Relaxed structures: Ru(0001) on Ta2C(0001) (anti-CdI2 structure)

The metal film is strained to fit the substrate, and the learned potential PET-MAD placed it. DFT then relaxed the substrate's upper half and the film's two nearest planes, with the rest of the film rigid.

The substrate's slab alone (14 C and 28 Ta atoms), relaxed in r2SCAN+rVV10:
42
Lattice="1.5514 -8.0614 0 7.757 -2.6871 0 0 0 27.0728" pbc="T T F"
Ta 7.758 -9.853 5.5
Ta 3.104 -7.166 5.5
Ta 6.207 -7.166 5.5
Ta 1.553 -4.479 5.5
Ta 4.656 -4.479 5.5
Ta 7.758 -4.479 5.5
Ta 3.104 -1.792 5.5
C 4.655 -8.062 6.71
C 7.758 -8.062 6.71
C 3.103 -5.375 6.71
C 6.206 -5.375 6.71
C 1.552 -2.687 6.71
C 4.655 -2.688 6.71
C 0.001 0 6.71
Ta 6.206 -8.957 7.956
Ta 1.551 -6.27 7.956
Ta 4.654 -6.27 7.956
Ta 7.757 -6.27 7.956
Ta 3.103 -3.583 7.956
Ta 6.206 -3.583 7.956
Ta 1.551 -0.896 7.956
Ta 7.757 -9.852 10.43
Ta 3.103 -7.165 10.43
Ta 6.205 -7.165 10.43
Ta 1.551 -4.478 10.43
Ta 4.654 -4.478 10.43
Ta 7.757 -4.478 10.43
Ta 3.103 -1.791 10.43
C 4.655 -8.061 11.673
C 7.758 -8.061 11.673
C 3.104 -5.374 11.673
C 6.207 -5.374 11.673
C 1.552 -2.687 11.673
C 4.655 -2.687 11.673
C 0.001 0 11.673
Ta 6.208 -8.958 12.884
Ta 1.554 -6.271 12.884
Ta 4.656 -6.271 12.884
Ta 7.759 -6.271 12.884
Ta 3.105 -3.584 12.884
Ta 6.208 -3.584 12.884
Ta 1.554 -0.897 12.884

The strained film alone (36 Ru atoms), relaxed in r2SCAN+rVV10:
36
Lattice="1.5514 -8.0614 0 7.757 -2.6871 0 0 0 27.0728" pbc="T T F"
Ru 6.693 -9.218 15.189
Ru 4.107 -8.322 15.189
Ru 1.521 -7.427 15.189
Ru 6.176 -6.531 15.189
Ru 3.59 -5.635 15.189
Ru 1.004 -4.739 15.189
Ru 5.659 -3.844 15.189
Ru 3.073 -2.948 15.189
Ru 0.487 -2.052 15.189
Ru 8.245 -8.92 17.219
Ru 5.66 -8.025 17.219
Ru 3.074 -7.129 17.219
Ru 7.728 -6.233 17.219
Ru 5.142 -5.337 17.219
Ru 2.557 -4.442 17.219
Ru 7.211 -3.546 17.219
Ru 4.625 -2.65 17.219
Ru 2.039 -1.755 17.219
Ru 6.696 -9.221 19.324
Ru 4.111 -8.325 19.324
Ru 1.525 -7.429 19.324
Ru 6.179 -6.534 19.324
Ru 3.594 -5.638 19.324
Ru 1.008 -4.742 19.324
Ru 5.662 -3.846 19.324
Ru 3.077 -2.951 19.324
Ru 0.491 -2.055 19.324
Ru 8.248 -8.922 21.452
Ru 5.662 -8.027 21.452
Ru 3.076 -7.131 21.452
Ru 7.731 -6.235 21.452
Ru 5.145 -5.339 21.452
Ru 2.559 -4.444 21.452
Ru 7.214 -3.548 21.452
Ru 4.628 -2.652 21.452
Ru 2.042 -1.756 21.452
